Relaxed structures from a DFT study of an adlayer of CH3CH(CH3)O on Si/Ti-terminated C54-TiSi2(131) (axes a < b < c)

They can include metastable forms and reference structures, such as a clean host or a free molecule. Learned potentials proposed many of the starting structures, and made any amorphous part.

A slab (C3H7OSi48Ti24), relaxed in rev-vdW-DF2 with the first 36 atoms held:
83
Lattice="11.2998 0 0 -0.3276 9.7828 0 0 0 27.5" pbc="T T F"
Ti 2.534 0.134 6.02
Si -0.004 1.211 6
Si 8.731 2.317 6.04
Ti 6.192 3.394 6.02
Si 3.653 4.472 6
Si 1.088 5.578 6.04
Ti 9.849 6.655 6.02
Si 7.311 7.733 6
Si 4.746 8.839 6.04
Si 6.667 0.95 6.575
Si 4.103 2.057 6.615
Ti 1.564 3.134 6.595
Si 10.325 4.211 6.575
Si 7.76 5.317 6.615
Ti 5.221 6.395 6.595
Si 2.682 7.472 6.575
Si 0.117 8.578 6.615
Ti 8.879 9.656 6.595
Si 4.083 0.167 8.302
Si 1.518 1.274 8.342
Ti 10.279 2.351 8.322
Si 7.74 3.428 8.302
Si 5.175 4.535 8.342
Ti 2.636 5.612 8.322
Si 0.098 6.689 8.302
Si 8.832 7.796 8.342
Ti 6.294 8.873 8.322
Si 8.189 1.013 8.918
Ti 5.651 2.09 8.898
Si 3.112 3.168 8.878
Si 0.547 4.274 8.918
Ti 9.308 5.351 8.898
Si 6.769 6.428 8.878
Si 4.204 7.535 8.918
Ti 1.666 8.612 8.898
Si 10.427 9.69 8.878
Si 0.518 2.393 10.634
Si 4.171 5.649 10.625
Si 7.832 8.91 10.627
Si 5.598 0.259 10.686
Ti 3.053 1.33 10.673
Si 9.261 3.522 10.683
Ti 6.702 4.592 10.686
Si 1.612 6.791 10.695
Ti 10.362 7.855 10.681
Ti 9.726 1.041 11.183
Si 7.23 2.147 11.176
Ti 2.089 4.312 11.211
Si 10.889 5.411 11.182
Ti 5.759 7.553 11.178
Si 3.251 8.663 11.202
Si 0.956 0.002 11.29
Si 4.606 3.259 11.289
Si 8.272 6.521 11.272
Ti 7.128 0.279 12.885
Si 4.693 1.27 12.891
Si 1.975 2.474 12.948
Ti 10.788 3.553 12.901
Si 8.341 4.543 12.905
Ti 3.151 6.792 12.902
Si 0.69 7.82 12.921
Si 5.622 5.741 12.969
Si 9.294 8.995 12.978
Ti 6.21 3.261 13.439
Ti 9.865 6.524 13.445
Si 11.186 1.065 13.451
Si 8.745 2.103 13.515
Si 3.62 4.301 13.502
Si 1.093 5.389 13.527
Si 7.28 7.566 13.468
Si 4.819 8.565 13.509
Ti 2.542 0.034 13.64
O 2.602 0.197 15.414
H 4.407 1.951 16.337
H 1.945 2.617 16.385
H 4.885 0.275 16.733
C 2.744 0.639 16.753
H 0.712 1.402 16.82
C 4.184 1.085 16.98
C 1.735 1.747 17.028
H 2.195 9.551 17.4
H 4.336 1.377 18.029
H 1.793 2.066 18.079

A slab (C3H7OSi48Ti24), relaxed in rev-vdW-DF2 with the first 36 atoms held:
83
Lattice="11.2998 0 0 -0.3276 9.7828 0 0 0 27.5" pbc="T T F"
Ti 2.534 0.134 6.02
Si -0.004 1.211 6
Si 8.731 2.317 6.04
Ti 6.192 3.394 6.02
Si 3.653 4.472 6
Si 1.088 5.578 6.04
Ti 9.849 6.655 6.02
Si 7.311 7.733 6
Si 4.746 8.839 6.04
Si 6.667 0.95 6.575
Si 4.103 2.057 6.615
Ti 1.564 3.134 6.595
Si 10.325 4.211 6.575
Si 7.76 5.317 6.615
Ti 5.221 6.395 6.595
Si 2.682 7.472 6.575
Si 0.117 8.578 6.615
Ti 8.879 9.656 6.595
Si 4.083 0.167 8.302
Si 1.518 1.274 8.342
Ti 10.279 2.351 8.322
Si 7.74 3.428 8.302
Si 5.175 4.535 8.342
Ti 2.636 5.612 8.322
Si 0.098 6.689 8.302
Si 8.832 7.796 8.342
Ti 6.294 8.873 8.322
Si 8.189 1.013 8.918
Ti 5.651 2.09 8.898
Si 3.112 3.168 8.878
Si 0.547 4.274 8.918
Ti 9.308 5.351 8.898
Si 6.769 6.428 8.878
Si 4.204 7.535 8.918
Ti 1.666 8.612 8.898
Si 10.427 9.69 8.878
Si 0.514 2.388 10.625
Si 4.175 5.649 10.627
Si 7.833 8.915 10.634
Si 5.604 0.261 10.683
Ti 3.044 1.331 10.686
Si 9.255 3.53 10.695
Ti 6.705 4.594 10.681
Si 1.613 6.78 10.685
Ti 10.368 7.851 10.672
Ti 9.731 1.05 11.211
Si 7.232 2.15 11.181
Ti 2.102 4.292 11.178
Si 10.894 5.402 11.202
Ti 5.742 7.562 11.184
Si 3.246 8.669 11.176
Si 4.615 3.26 11.272
Si 8.271 6.523 11.29
Si 0.621 9.781 11.289
Ti 7.13 0.291 12.901
Si 4.684 1.281 12.906
Ti 10.793 3.53 12.902
Si 8.333 4.558 12.921
Ti 3.144 6.8 12.884
Si 0.709 7.792 12.888
Si 9.29 8.996 12.948
Si 1.964 2.48 12.97
Si 5.637 5.734 12.979
Ti 2.552 0 13.44
Ti 6.208 3.263 13.444
Si 11.262 1.04 13.502
Si 8.735 2.127 13.527
Si 3.623 4.304 13.467
Si 1.162 5.303 13.509
Si 7.202 7.586 13.451
Si 4.76 8.624 13.516
Ti 9.858 6.555 13.639
O 9.926 6.715 15.413
H 0.381 8.53 16.314
H 9.184 9.102 16.401
H 0.924 6.869 16.697
C 10.072 7.157 16.751
H 8.014 7.838 16.868
C 0.199 7.653 16.957
C 9.027 8.225 17.049
H 9.894 6.276 17.398
H 0.357 7.947 18.005
H 9.098 8.548 18.098

A slab (C3H7OSi48Ti24), relaxed in rev-vdW-DF2 with the first 36 atoms held:
83
Lattice="11.2998 0 0 -0.3276 9.7828 0 0 0 27.5" pbc="T T F"
Ti 2.534 0.134 6.02
Si -0.004 1.211 6
Si 8.731 2.317 6.04
Ti 6.192 3.394 6.02
Si 3.653 4.472 6
Si 1.088 5.578 6.04
Ti 9.849 6.655 6.02
Si 7.311 7.733 6
Si 4.746 8.839 6.04
Si 6.667 0.95 6.575
Si 4.103 2.057 6.615
Ti 1.564 3.134 6.595
Si 10.325 4.211 6.575
Si 7.76 5.317 6.615
Ti 5.221 6.395 6.595
Si 2.682 7.472 6.575
Si 0.117 8.578 6.615
Ti 8.879 9.656 6.595
Si 4.083 0.167 8.302
Si 1.518 1.274 8.342
Ti 10.279 2.351 8.322
Si 7.74 3.428 8.302
Si 5.175 4.535 8.342
Ti 2.636 5.612 8.322
Si 0.098 6.689 8.302
Si 8.832 7.796 8.342
Ti 6.294 8.873 8.322
Si 8.189 1.013 8.918
Ti 5.651 2.09 8.898
Si 3.112 3.168 8.878
Si 0.547 4.274 8.918
Ti 9.308 5.351 8.898
Si 6.769 6.428 8.878
Si 4.204 7.535 8.918
Ti 1.666 8.612 8.898
Si 10.427 9.69 8.878
Si 0.514 2.388 10.625
Si 4.175 5.649 10.627
Si 7.833 8.915 10.634
Si 5.604 0.261 10.682
Ti 3.044 1.331 10.686
Si 9.255 3.53 10.694
Ti 6.705 4.593 10.681
Si 1.613 6.78 10.685
Ti 10.368 7.851 10.673
Ti 9.731 1.05 11.211
Si 7.232 2.15 11.182
Ti 2.101 4.292 11.178
Si 10.894 5.402 11.202
Ti 5.741 7.563 11.183
Si 3.245 8.669 11.176
Si 4.614 3.259 11.272
Si 8.271 6.523 11.289
Si 0.621 9.78 11.289
Ti 7.13 0.292 12.901
Si 4.683 1.281 12.905
Ti 10.793 3.531 12.902
Si 8.332 4.558 12.92
Ti 3.143 6.801 12.884
Si 0.708 7.792 12.891
Si 9.29 8.996 12.949
Si 1.964 2.48 12.969
Si 5.636 5.734 12.978
Ti 2.552 -0.001 13.44
Ti 6.207 3.263 13.444
Si 7.201 7.586 13.449
Si 11.261 1.039 13.502
Si 8.735 2.127 13.527
Si 3.622 4.305 13.467
Si 1.161 5.304 13.509
Si 4.76 8.624 13.515
Ti 9.857 6.554 13.639
O 9.914 6.71 15.412
H 0.283 8.594 16.336
H 9.073 9.052 16.426
H 0.902 6.956 16.701
C 10.039 7.143 16.756
H 7.952 7.733 16.864
C 0.141 7.703 16.969
C 8.946 8.16 17.06
H 9.9 6.248 17.393
H 0.285 7.992 18.021
H 8.994 8.471 18.115

A slab (C3H7OSi48Ti24), relaxed in rev-vdW-DF2 with the first 36 atoms held:
83
Lattice="11.2998 0 0 -0.3276 9.7828 0 0 0 27.5" pbc="T T F"
Ti 2.534 0.134 6.02
Si -0.004 1.211 6
Si 8.731 2.317 6.04
Ti 6.192 3.394 6.02
Si 3.653 4.472 6
Si 1.088 5.578 6.04
Ti 9.849 6.655 6.02
Si 7.311 7.733 6
Si 4.746 8.839 6.04
Si 6.667 0.95 6.575
Si 4.103 2.057 6.615
Ti 1.564 3.134 6.595
Si 10.325 4.211 6.575
Si 7.76 5.317 6.615
Ti 5.221 6.395 6.595
Si 2.682 7.472 6.575
Si 0.117 8.578 6.615
Ti 8.879 9.656 6.595
Si 4.083 0.167 8.302
Si 1.518 1.274 8.342
Ti 10.279 2.351 8.322
Si 7.74 3.428 8.302
Si 5.175 4.535 8.342
Ti 2.636 5.612 8.322
Si 0.098 6.689 8.302
Si 8.832 7.796 8.342
Ti 6.294 8.873 8.322
Si 8.189 1.013 8.918
Ti 5.651 2.09 8.898
Si 3.112 3.168 8.878
Si 0.547 4.274 8.918
Ti 9.308 5.351 8.898
Si 6.769 6.428 8.878
Si 4.204 7.535 8.918
Ti 1.666 8.612 8.898
Si 10.427 9.69 8.878
Si 0.514 2.388 10.625
Si 4.175 5.649 10.627
Si 7.833 8.915 10.635
Si 5.604 0.261 10.683
Ti 3.044 1.331 10.686
Si 9.255 3.53 10.694
Ti 6.705 4.593 10.681
Si 1.613 6.78 10.686
Ti 10.367 7.851 10.673
Ti 9.731 1.05 11.212
Si 7.232 2.15 11.182
Ti 2.101 4.292 11.178
Si 10.894 5.402 11.202
Ti 5.741 7.563 11.183
Si 3.245 8.669 11.176
Si 4.614 3.259 11.272
Si 8.27 6.523 11.289
Si 0.621 9.78 11.29
Ti 7.13 0.292 12.901
Si 4.683 1.281 12.905
Ti 10.793 3.531 12.902
Si 8.332 4.558 12.919
Ti 3.143 6.801 12.885
Si 0.708 7.792 12.892
Si 1.964 2.48 12.969
Si 5.637 5.734 12.978
Si 9.29 8.996 12.952
Ti 2.552 -0.001 13.44
Ti 6.207 3.263 13.444
Si 7.201 7.586 13.45
Si 11.262 1.04 13.503
Si 8.736 2.127 13.527
Si 3.623 4.304 13.467
Si 1.162 5.302 13.51
Si 4.76 8.624 13.515
Ti 9.857 6.552 13.638
O 9.914 6.692 15.413
H 0.225 8.608 16.37
H 8.998 8.972 16.498
H 0.905 6.985 16.689
C 10.038 7.092 16.766
H 7.932 7.6 16.909
C 0.121 7.697 16.982
C 8.911 8.059 17.109
H 9.939 6.176 17.38
H 0.263 7.966 18.039
H 8.957 8.342 18.171

A slab (C3H7OSi48Ti24), relaxed in rev-vdW-DF2 with the first 36 atoms held:
83
Lattice="11.2998 0 0 -0.3276 9.7828 0 0 0 27.5" pbc="T T F"
Ti 2.534 0.134 6.02
Si -0.004 1.211 6
Si 8.731 2.317 6.04
Ti 6.192 3.394 6.02
Si 3.653 4.472 6
Si 1.088 5.578 6.04
Ti 9.849 6.655 6.02
Si 7.311 7.733 6
Si 4.746 8.839 6.04
Si 6.667 0.95 6.575
Si 4.103 2.057 6.615
Ti 1.564 3.134 6.595
Si 10.325 4.211 6.575
Si 7.76 5.317 6.615
Ti 5.221 6.395 6.595
Si 2.682 7.472 6.575
Si 0.117 8.578 6.615
Ti 8.879 9.656 6.595
Si 4.083 0.167 8.302
Si 1.518 1.274 8.342
Ti 10.279 2.351 8.322
Si 7.74 3.428 8.302
Si 5.175 4.535 8.342
Ti 2.636 5.612 8.322
Si 0.098 6.689 8.302
Si 8.832 7.796 8.342
Ti 6.294 8.873 8.322
Si 8.189 1.013 8.918
Ti 5.651 2.09 8.898
Si 3.112 3.168 8.878
Si 0.547 4.274 8.918
Ti 9.308 5.351 8.898
Si 6.769 6.428 8.878
Si 4.204 7.535 8.918
Ti 1.666 8.612 8.898
Si 10.427 9.69 8.878
Si 0.518 2.393 10.634
Si 4.171 5.649 10.625
Si 7.832 8.91 10.627
Si 5.598 0.259 10.685
Ti 3.053 1.33 10.673
Si 9.261 3.522 10.683
Ti 6.702 4.592 10.686
Si 1.612 6.791 10.695
Ti 10.362 7.855 10.681
Ti 9.726 1.041 11.183
Si 7.23 2.147 11.176
Ti 2.089 4.311 11.211
Si 10.889 5.411 11.182
Ti 5.759 7.553 11.178
Si 3.251 8.663 11.202
Si 0.956 0.001 11.29
Si 4.606 3.259 11.289
Si 8.272 6.521 11.272
Ti 7.128 0.279 12.884
Si 4.693 1.27 12.89
Si 1.975 2.475 12.949
Ti 10.788 3.553 12.901
Si 8.341 4.542 12.905
Ti 3.151 6.792 12.902
Si 0.69 7.82 12.921
Si 5.622 5.741 12.97
Si 9.293 8.995 12.979
Si 11.186 1.064 13.45
Ti 6.21 3.26 13.44
Ti 9.865 6.524 13.444
Si 8.745 2.102 13.515
Si 3.619 4.301 13.502
Si 1.093 5.389 13.526
Si 7.28 7.566 13.468
Si 4.819 8.564 13.51
Ti 2.543 0.033 13.639
O 2.604 0.194 15.413
H 4.283 2.078 16.32
H 1.776 2.542 16.424
H 4.902 0.44 16.688
C 2.739 0.631 16.754
H 0.655 1.228 16.872
C 4.144 1.189 16.957
C 1.651 1.653 17.062
H 2.275 9.522 17.395
H 4.293 1.482 18.007
H 1.705 1.965 18.115

A slab (C6H14O2Si48Ti24), relaxed in rev-vdW-DF2 with the first 36 atoms held:
94
Lattice="11.2998 0 0 -0.3276 9.7828 0 0 0 27.5" pbc="T T F"
Ti 2.534 0.134 6.02
Si -0.004 1.211 6
Si 8.731 2.317 6.04
Ti 6.192 3.394 6.02
Si 3.653 4.472 6
Si 1.088 5.578 6.04
Ti 9.849 6.655 6.02
Si 7.311 7.733 6
Si 4.746 8.839 6.04
Si 6.667 0.95 6.575
Si 4.103 2.057 6.615
Ti 1.564 3.134 6.595
Si 10.325 4.211 6.575
Si 7.76 5.317 6.615
Ti 5.221 6.395 6.595
Si 2.682 7.472 6.575
Si 0.117 8.578 6.615
Ti 8.879 9.656 6.595
Si 4.083 0.167 8.302
Si 1.518 1.274 8.342
Ti 10.279 2.351 8.322
Si 7.74 3.428 8.302
Si 5.175 4.535 8.342
Ti 2.636 5.612 8.322
Si 0.098 6.689 8.302
Si 8.832 7.796 8.342
Ti 6.294 8.873 8.322
Si 8.189 1.013 8.918
Ti 5.651 2.09 8.898
Si 3.112 3.168 8.878
Si 0.547 4.274 8.918
Ti 9.308 5.351 8.898
Si 6.769 6.428 8.878
Si 4.204 7.535 8.918
Ti 1.666 8.612 8.898
Si 10.427 9.69 8.878
Si 0.519 2.385 10.626
Si 4.179 5.649 10.634
Si 7.832 8.908 10.632
Si 5.596 0.271 10.697
Ti 3.048 1.334 10.684
Si 9.25 3.527 10.698
Ti 6.715 4.593 10.668
Si 1.613 6.782 10.687
Ti 10.367 7.851 10.673
Ti 9.744 1.036 11.179
Si 7.237 2.143 11.203
Ti 2.097 4.292 11.163
Si 10.892 5.401 11.194
Ti 5.741 7.57 11.187
Si 3.246 8.672 11.176
Si 4.621 3.259 11.283
Si 8.27 6.518 11.298
Si 0.628 9.776 11.278
Ti 7.135 0.273 12.907
Si 4.675 1.293 12.922
Ti 10.79 3.525 12.891
Si 8.343 4.541 12.902
Ti 3.14 6.805 12.89
Si 0.705 7.788 12.89
Si 9.278 9 12.95
Si 1.971 2.481 12.987
Si 5.635 5.732 12.953
Si 3.56 4.314 13.443
Ti 2.219 9.779 13.437
Si 11.26 1.031 13.482
Si 8.796 2.054 13.507
Si 1.149 5.304 13.5
Si 7.191 7.576 13.464
Si 4.746 8.642 13.523
Ti 6.203 3.285 13.646
Ti 9.856 6.544 13.643
O 6.288 3.43 15.421
O 9.915 6.697 15.422
H 6.618 5.929 16.322
H 0.536 8.34 16.32
H 8.626 4.334 16.363
H 9.412 9.153 16.397
H 0.916 6.639 16.716
H 8.381 2.625 16.82
C 6.564 3.812 16.757
H 4.999 5.318 16.756
C 10.1 7.131 16.758
H 8.117 8.013 16.852
C 8.057 3.656 17.02
C 6.072 5.237 16.982
C 0.267 7.49 16.969
C 9.161 8.298 17.045
H 5.998 3.119 17.41
H 9.834 6.278 17.413
H 6.236 5.54 18.027
H 0.448 7.776 18.015
H 8.29 3.899 18.068
H 9.251 8.613 18.095

A slab (C6H14O2Si48Ti24), relaxed in rev-vdW-DF2 with the first 36 atoms held:
94
Lattice="11.2998 0 0 -0.3276 9.7828 0 0 0 27.5" pbc="T T F"
Ti 2.534 0.134 6.02
Si -0.004 1.211 6
Si 8.731 2.317 6.04
Ti 6.192 3.394 6.02
Si 3.653 4.472 6
Si 1.088 5.578 6.04
Ti 9.849 6.655 6.02
Si 7.311 7.733 6
Si 4.746 8.839 6.04
Si 6.667 0.95 6.575
Si 4.103 2.057 6.615
Ti 1.564 3.134 6.595
Si 10.325 4.211 6.575
Si 7.76 5.317 6.615
Ti 5.221 6.395 6.595
Si 2.682 7.472 6.575
Si 0.117 8.578 6.615
Ti 8.879 9.656 6.595
Si 4.083 0.167 8.302
Si 1.518 1.274 8.342
Ti 10.279 2.351 8.322
Si 7.74 3.428 8.302
Si 5.175 4.535 8.342
Ti 2.636 5.612 8.322
Si 0.098 6.689 8.302
Si 8.832 7.796 8.342
Ti 6.294 8.873 8.322
Si 8.189 1.013 8.918
Ti 5.651 2.09 8.898
Si 3.112 3.168 8.878
Si 0.547 4.274 8.918
Ti 9.308 5.351 8.898
Si 6.769 6.428 8.878
Si 4.204 7.535 8.918
Ti 1.666 8.612 8.898
Si 10.427 9.69 8.878
Si 0.516 2.387 10.632
Si 4.175 5.646 10.626
Si 7.835 8.909 10.634
Si 5.597 0.26 10.686
Ti 3.051 1.33 10.673
Si 9.253 3.532 10.697
Ti 6.704 4.595 10.683
Si 1.608 6.788 10.697
Ti 10.372 7.854 10.668
Ti 9.725 1.048 11.187
Si 7.231 2.15 11.177
Ti 2.1 4.298 11.179
Si 10.895 5.403 11.202
Ti 5.754 7.552 11.163
Si 3.25 8.661 11.194
Si 4.612 3.255 11.277
Si 8.279 6.519 11.282
Si 0.627 9.778 11.298
Ti 7.123 0.283 12.89
Si 4.689 1.265 12.887
Ti 10.791 3.535 12.908
Si 8.332 4.552 12.922
Ti 3.147 6.786 12.892
Si 0.701 7.8 12.9
Si 1.964 2.48 12.951
Si 5.628 5.741 12.988
Si 9.29 8.993 12.951
Ti 6.202 3.256 13.439
Si 7.215 7.576 13.439
Si 11.176 1.053 13.46
Si 8.731 2.118 13.525
Si 3.616 4.293 13.481
Si 1.152 5.316 13.51
Si 4.806 8.565 13.502
Ti 2.538 0.024 13.642
Ti 9.857 6.547 13.642
O 2.602 0.187 15.42
O 9.92 6.696 15.417
H 4.392 2.009 16.264
H 9.989 9.225 16.305
H 1.902 2.594 16.373
H 0.848 7.81 16.384
H 4.928 0.346 16.645
C 2.781 0.651 16.747
H 8.431 8.459 16.716
C 10.133 7.112 16.755
C 4.216 1.138 16.917
H 0.731 1.351 16.89
H 0.749 6.095 16.869
C 1.75 1.733 17.044
C 0.331 7.096 17.045
C 9.503 8.485 16.961
H 9.624 6.372 17.403
H 2.281 9.567 17.415
H 4.401 1.436 17.96
H 9.618 8.809 18.006
H 1.843 2.077 18.085
H 0.522 7.377 18.092

A slab (C6H14O2Si48Ti24), relaxed in rev-vdW-DF2 with the first 36 atoms held:
94
Lattice="11.2998 0 0 -0.3276 9.7828 0 0 0 27.5" pbc="T T F"
Ti 2.534 0.134 6.02
Si -0.004 1.211 6
Si 8.731 2.317 6.04
Ti 6.192 3.394 6.02
Si 3.653 4.472 6
Si 1.088 5.578 6.04
Ti 9.849 6.655 6.02
Si 7.311 7.733 6
Si 4.746 8.839 6.04
Si 6.667 0.95 6.575
Si 4.103 2.057 6.615
Ti 1.564 3.134 6.595
Si 10.325 4.211 6.575
Si 7.76 5.317 6.615
Ti 5.221 6.395 6.595
Si 2.682 7.472 6.575
Si 0.117 8.578 6.615
Ti 8.879 9.656 6.595
Si 4.083 0.167 8.302
Si 1.518 1.274 8.342
Ti 10.279 2.351 8.322
Si 7.74 3.428 8.302
Si 5.175 4.535 8.342
Ti 2.636 5.612 8.322
Si 0.098 6.689 8.302
Si 8.832 7.796 8.342
Ti 6.294 8.873 8.322
Si 8.189 1.013 8.918
Ti 5.651 2.09 8.898
Si 3.112 3.168 8.878
Si 0.547 4.274 8.918
Ti 9.308 5.351 8.898
Si 6.769 6.428 8.878
Si 4.204 7.535 8.918
Ti 1.666 8.612 8.898
Si 10.427 9.69 8.878
Si 0.517 2.387 10.631
Si 4.176 5.646 10.626
Si 7.836 8.91 10.634
Si 5.599 0.26 10.686
Ti 3.053 1.33 10.673
Si 9.254 3.532 10.697
Ti 6.705 4.595 10.684
Si 1.607 6.789 10.699
Ti 10.373 7.854 10.668
Ti 9.726 1.048 11.187
Si 7.231 2.15 11.177
Ti 2.101 4.299 11.179
Si 10.895 5.404 11.202
Ti 5.755 7.553 11.163
Si 3.25 8.662 11.193
Si 4.612 3.256 11.278
Si 8.279 6.52 11.282
Si 0.628 9.778 11.298
Ti 7.125 0.284 12.89
Si 4.692 1.266 12.884
Si 1.964 2.481 12.949
Ti 10.792 3.535 12.906
Si 8.332 4.553 12.923
Ti 3.148 6.787 12.892
Si 0.701 7.803 12.904
Si 5.629 5.742 12.987
Si 9.292 8.992 12.95
Ti 6.204 3.257 13.438
Si 7.216 7.576 13.441
Si 11.175 1.054 13.463
Si 8.732 2.119 13.525
Si 3.617 4.294 13.482
Si 1.152 5.317 13.511
Si 4.807 8.566 13.5
Ti 2.542 0.027 13.641
Ti 9.859 6.546 13.645
O 2.614 0.193 15.419
O 9.927 6.703 15.419
H 4.339 2.089 16.23
H 10.022 9.234 16.291
H 1.832 2.563 16.409
H 0.869 7.815 16.365
H 4.962 0.452 16.592
C 2.805 0.658 16.744
H 8.462 8.485 16.722
H 0.767 6.099 16.85
C 10.155 7.124 16.753
C 4.22 1.21 16.884
H 0.73 1.266 16.945
C 0.355 7.102 17.029
C 9.536 8.502 16.956
C 1.735 1.692 17.076
H 9.648 6.39 17.41
H 2.362 9.563 17.41
H 4.415 1.514 17.922
H 9.664 8.832 17.998
H 1.84 2.031 18.117
H 0.555 7.382 18.075

A slab (C6H14O2Si48Ti24), relaxed in rev-vdW-DF2 with the first 36 atoms held:
94
Lattice="11.2998 0 0 -0.3276 9.7828 0 0 0 27.5" pbc="T T F"
Ti 2.534 0.134 6.02
Si -0.004 1.211 6
Si 8.731 2.317 6.04
Ti 6.192 3.394 6.02
Si 3.653 4.472 6
Si 1.088 5.578 6.04
Ti 9.849 6.655 6.02
Si 7.311 7.733 6
Si 4.746 8.839 6.04
Si 6.667 0.95 6.575
Si 4.103 2.057 6.615
Ti 1.564 3.134 6.595
Si 10.325 4.211 6.575
Si 7.76 5.317 6.615
Ti 5.221 6.395 6.595
Si 2.682 7.472 6.575
Si 0.117 8.578 6.615
Ti 8.879 9.656 6.595
Si 4.083 0.167 8.302
Si 1.518 1.274 8.342
Ti 10.279 2.351 8.322
Si 7.74 3.428 8.302
Si 5.175 4.535 8.342
Ti 2.636 5.612 8.322
Si 0.098 6.689 8.302
Si 8.832 7.796 8.342
Ti 6.294 8.873 8.322
Si 8.189 1.013 8.918
Ti 5.651 2.09 8.898
Si 3.112 3.168 8.878
Si 0.547 4.274 8.918
Ti 9.308 5.351 8.898
Si 6.769 6.428 8.878
Si 4.204 7.535 8.918
Ti 1.666 8.612 8.898
Si 10.427 9.69 8.878
Si 0.516 2.387 10.631
Si 4.176 5.646 10.627
Si 7.835 8.909 10.634
Si 5.597 0.26 10.687
Ti 3.052 1.33 10.673
Si 9.254 3.532 10.697
Ti 6.704 4.595 10.684
Si 1.607 6.788 10.698
Ti 10.372 7.854 10.668
Ti 9.725 1.048 11.185
Si 7.23 2.15 11.176
Ti 2.101 4.298 11.178
Si 10.894 5.404 11.202
Ti 5.753 7.553 11.165
Si 3.249 8.662 11.194
Si 4.612 3.255 11.277
Si 8.278 6.52 11.283
Si 0.628 9.778 11.298
Ti 7.123 0.283 12.891
Si 4.689 1.266 12.891
Si 1.963 2.48 12.947
Ti 10.792 3.535 12.907
Si 8.333 4.553 12.923
Ti 3.147 6.787 12.892
Si 0.7 7.801 12.903
Si 5.628 5.741 12.987
Si 9.29 8.993 12.951
Ti 6.204 3.257 13.437
Si 7.215 7.576 13.443
Si 11.173 1.053 13.459
Si 8.732 2.119 13.524
Si 3.617 4.294 13.481
Si 1.153 5.316 13.509
Si 4.803 8.569 13.502
Ti 2.536 0.027 13.646
Ti 9.859 6.546 13.646
O 2.575 0.205 15.424
O 9.936 6.696 15.421
H 4.368 1.998 16.292
H 1.889 2.648 16.32
H 10.195 9.213 16.294
H 0.941 7.666 16.374
H 4.854 0.338 16.749
C 2.711 0.689 16.749
H 8.585 8.568 16.714
H 0.671 1.437 16.802
C 10.187 7.101 16.755
H 0.732 5.96 16.859
C 4.147 1.153 16.965
C 1.692 1.797 16.992
C 0.381 6.987 17.037
C 9.656 8.516 16.956
H 9.633 6.401 17.41
H 2.169 9.621 17.425
H 4.295 1.484 18.004
H 1.752 2.15 18.033
H 9.799 8.836 17.999
H 0.595 7.255 18.082

A slab (C9H21O3Si48Ti24), relaxed in rev-vdW-DF2 with the first 36 atoms held:
105
Lattice="11.2998 0 0 -0.3276 9.7828 0 0 0 27.5" pbc="T T F"
Ti 2.534 0.134 6.02
Si -0.004 1.211 6
Si 8.731 2.317 6.04
Ti 6.192 3.394 6.02
Si 3.653 4.472 6
Si 1.088 5.578 6.04
Ti 9.849 6.655 6.02
Si 7.311 7.733 6
Si 4.746 8.839 6.04
Si 6.667 0.95 6.575
Si 4.103 2.057 6.615
Ti 1.564 3.134 6.595
Si 10.325 4.211 6.575
Si 7.76 5.317 6.615
Ti 5.221 6.395 6.595
Si 2.682 7.472 6.575
Si 0.117 8.578 6.615
Ti 8.879 9.656 6.595
Si 4.083 0.167 8.302
Si 1.518 1.274 8.342
Ti 10.279 2.351 8.322
Si 7.74 3.428 8.302
Si 5.175 4.535 8.342
Ti 2.636 5.612 8.322
Si 0.098 6.689 8.302
Si 8.832 7.796 8.342
Ti 6.294 8.873 8.322
Si 8.189 1.013 8.918
Ti 5.651 2.09 8.898
Si 3.112 3.168 8.878
Si 0.547 4.274 8.918
Ti 9.308 5.351 8.898
Si 6.769 6.428 8.878
Si 4.204 7.535 8.918
Ti 1.666 8.612 8.898
Si 10.427 9.69 8.878
Si 0.521 2.383 10.632
Si 4.178 5.644 10.632
Si 7.835 8.905 10.632
Si 5.589 0.268 10.701
Ti 3.056 1.332 10.668
Si 9.246 3.529 10.701
Ti 6.714 4.593 10.668
Si 1.604 6.79 10.701
Ti 10.371 7.854 10.668
Ti 9.736 1.037 11.164
Si 7.232 2.142 11.196
Ti 2.094 4.298 11.164
Si 10.89 5.403 11.196
Ti 5.751 7.559 11.164
Si 3.247 8.664 11.196
Si 4.618 3.253 11.289
Si 8.276 6.514 11.289
Si 0.633 9.775 11.289
Ti 7.127 0.265 12.895
Si 4.678 1.275 12.904
Ti 10.785 3.526 12.895
Si 8.336 4.536 12.904
Ti 3.142 6.787 12.895
Si 0.693 7.797 12.904
Si 1.967 2.476 12.956
Si 5.624 5.736 12.956
Si 9.282 8.998 12.956
Si 11.185 1.044 13.449
Si 3.543 4.305 13.45
Si 7.2 7.566 13.45
Si 8.775 2.059 13.505
Si 1.133 5.319 13.505
Si 4.79 8.58 13.505
Ti 2.534 0.016 13.653
Ti 6.191 3.277 13.653
Ti 9.849 6.538 13.653
O 2.588 0.171 15.432
O 6.245 3.433 15.432
O 9.904 6.694 15.432
H 2.965 2.702 16.27
H 6.605 5.966 16.271
H 10.288 9.226 16.267
H 4.921 1.045 16.414
H 8.574 4.323 16.41
H 0.941 7.566 16.41
H 1.312 2.145 16.646
H 4.957 5.396 16.649
H 8.634 8.672 16.645
C 2.832 0.597 16.761
C 6.489 3.86 16.761
C 10.152 7.122 16.761
C 2.372 2.042 16.923
H 8.278 2.638 16.925
C 6.018 5.301 16.924
H 0.629 5.884 16.927
C 9.694 8.567 16.921
H 4.284 9.145 16.928
C 4.312 0.41 17.078
C 7.971 3.684 17.075
C 0.332 6.932 17.076
H 5.891 3.202 17.423
H 9.548 6.471 17.423
H 1.901 9.727 17.423
H 2.497 2.37 17.966
H 6.142 5.629 17.967
H 9.821 8.896 17.964
H 4.519 0.689 18.123
H 8.178 3.964 18.12
H 0.541 7.212 18.12
